Relaxed structures: ZnSe0.625Te0.375/CdS0.6875Se0.1875Te0.125 on InP(001)

Each layer is strained to the substrate's lattice, and an alloy is one quasirandom cell.

Bulk CdS0.6875Se0.1875Te0.125, strained in its (001) plane (16 Cd, 11 S, 3 Se and 2 Te atoms), relaxed in r2SCAN+rVV10:
32
Lattice="8.3226 0 0 0 8.3226 0 0 0 12.2813" pbc="T T T"
Cd 0 4.155 0.618
Cd 4.162 4.167 0.656
Cd 0.007 0.015 0.786
Cd 4.155 0.001 0.823
S 2.061 0.041 2.251
S 6.262 0.039 2.255
Se 2.061 4.12 2.257
Se 6.262 4.12 2.257
Cd 1.936 6.311 3.702
Cd 6.388 6.301 3.723
Cd 2.08 2.004 3.858
Cd 6.247 2.014 3.876
S 0.014 2.015 5.347
S 4.151 1.99 5.337
Te 4.151 6.3 5.348
S 0.013 6.314 5.351
Cd 0.082 4.166 6.701
Cd 0.004 0.007 6.942
Cd 4.064 3.996 6.855
Cd 4.167 0.132 7.096
S 2.046 0.023 8.485
S 6.283 0.023 8.487
Se 2.031 4.148 8.498
Te 6.279 4.148 8.491
Cd 2.084 6.315 10.019
Cd 6.25 1.936 10.145
Cd 2.071 2.018 10.05
Cd 6.237 6.396 10.11
S 0.025 2.026 11.541
S 4.138 2.025 11.549
S 0.023 6.303 11.538
S 4.137 6.304 11.546

A superlattice of the two layers (24 Cd, 16 S, 22 Se, 10 Te and 24 Zn atoms), relaxed in r2SCAN:
96
Lattice="8.3226 0 0 0 8.3226 0 0 0 35.5736" pbc="T T T"
Zn 8.317 0.026 0.689
Zn 8.314 4.132 0.715
Zn 4.163 0.15 0.844
Zn 4.165 4.005 0.856
Se 2.034 0.045 2.102
Se 6.286 0.045 2.11
Se 2.036 4.118 2.14
Se 6.283 4.118 2.152
Zn 1.999 6.265 3.41
Zn 6.323 6.266 3.418
Zn 2.042 2.058 3.528
Zn 6.28 2.057 3.537
Se 0.002 2.049 4.914
Se 4.16 2.022 4.856
Se 0.002 6.29 4.859
Te 4.159 6.265 4.889
Zn 4.162 4.026 6.248
Zn 0.003 4.185 6.156
Zn 0.004 0.003 6.325
Zn 4.163 0.093 6.412
Se 2.053 0.036 7.751
Se 6.275 0.036 7.75
Te 2.052 4.13 7.758
Te 6.274 4.13 7.757
Zn 2.084 6.342 9.164
Zn 6.245 6.341 9.164
Zn 1.978 1.986 9.275
Zn 6.349 1.987 9.275
Te 4.163 2.041 10.74
Te 0.003 6.269 10.739
Te 4.164 6.269 10.741
Se 0.003 2.042 10.754
Zn 0.003 0.088 12.249
Zn 0.006 4.064 12.188
Zn 4.161 4.15 12.279
Zn 4.162 8.318 12.346
Se 2.054 0.019 13.642
Se 6.273 0.021 13.639
Se 2.055 4.129 13.608
Se 6.272 4.128 13.599
Zn 1.983 6.229 14.946
Zn 6.343 6.226 14.934
Zn 2.103 2.079 15.018
Zn 6.222 2.083 15.014
Se 8.321 2.068 16.318
Se 4.165 2.062 16.385
Te 4.167 6.247 16.396
Se 8.32 6.255 16.384
Cd 8.322 4.122 17.943
Cd 8.306 0.047 18.005
Cd 4.164 4.071 18.104
Cd 4.179 0.075 18.16
S 2.028 0.068 19.535
S 6.297 0.064 19.585
Se 2.024 4.097 19.634
Se 6.301 4.096 19.642
Cd 1.936 6.341 21.015
Cd 6.39 6.317 21.06
Cd 2.058 1.974 21.228
Cd 6.267 1.998 21.267
S 4.146 1.979 22.7
S 0.021 6.328 22.697
Te 4.144 6.301 22.681
S 0.019 2.013 22.751
Cd 0.079 4.191 24.074
Cd 4.061 4 24.21
Cd 0.003 8.315 24.331
Cd 4.17 0.113 24.462
S 2.054 0.019 25.867
S 6.278 0.021 25.873
Se 2.035 4.153 25.874
Te 6.269 4.157 25.869
Cd 2.075 2.021 27.431
Cd 2.085 6.315 27.411
Cd 6.245 1.943 27.53
Cd 6.236 6.397 27.511
S 0.027 2.014 28.932
S 0.026 6.32 28.943
S 4.134 2.016 28.952
S 4.133 6.321 28.951
Cd 0.002 4.154 30.279
Cd 4.157 4.172 30.323
Cd 0.022 0.027 30.501
Cd 4.137 0.004 30.541
Se 2.057 4.127 31.927
Se 6.263 4.128 31.915
S 2.058 0.041 32.013
S 6.262 0.042 31.967
Cd 1.926 6.272 33.442
Cd 6.391 6.285 33.419
Cd 6.236 2.045 33.554
Cd 2.083 2.058 33.577
S 8.314 2.081 35.046
S 4.166 2.078 35.079
Te 4.166 6.24 35.056
S 8.313 6.245 35.097
